Relaxed structures from a DFT study of the gas-phase ligand exchange MoO2F2 + BH3 → MoH(O)2F + BH2F

They can include metastable forms and fragments. Learned potentials proposed many of the starting structures.

An intermediate (1 B, 2 F, 3 H, 1 Mo and 2 O atoms, singlet), relaxed in ωB97X-D3(BJ):
9
pbc="F F F"
Mo 1.047 0.543 -0.204
F 1.878 2.059 0.457
F 0.722 1.443 -1.794
O 2.24 -0.577 -0.066
O -0.455 -0.534 -0.387
B -1.61 -1.058 0.094
H -2.313 -1.651 -0.675
H -1.871 -0.908 1.255
H 0.363 0.683 1.321

The reactants' complex (1 B, 2 F, 3 H, 1 Mo and 2 O atoms, singlet), relaxed in ωB97X-D3(BJ):
9
pbc="F F F"
Mo 0.682 0.123 0.751
F 1.331 1.616 1.608
F -0.509 -0.267 2.113
O 0.537 0.697 -0.926
O 1.809 -1.07 0.737
B -0.742 -0.044 -1.174
H -0.729 -0.787 -0.032
H -0.647 -0.894 -2.014
H -1.733 0.627 -1.063

An intermediate (1 B, 2 F, 3 H, 1 Mo and 2 O atoms, singlet), relaxed in ωB97X-D3(BJ):
9
pbc="F F F"
Mo 0.905 0.36 0.558
F -1.18 0.316 0.592
F 0.672 1.283 2.145
O 1.848 -0.959 0.902
O 1.774 1.349 -0.449
B -1.146 -0.455 -0.704
H -1.485 -1.588 -0.532
H -1.557 0.214 -1.606
H 0.167 -0.52 -0.906
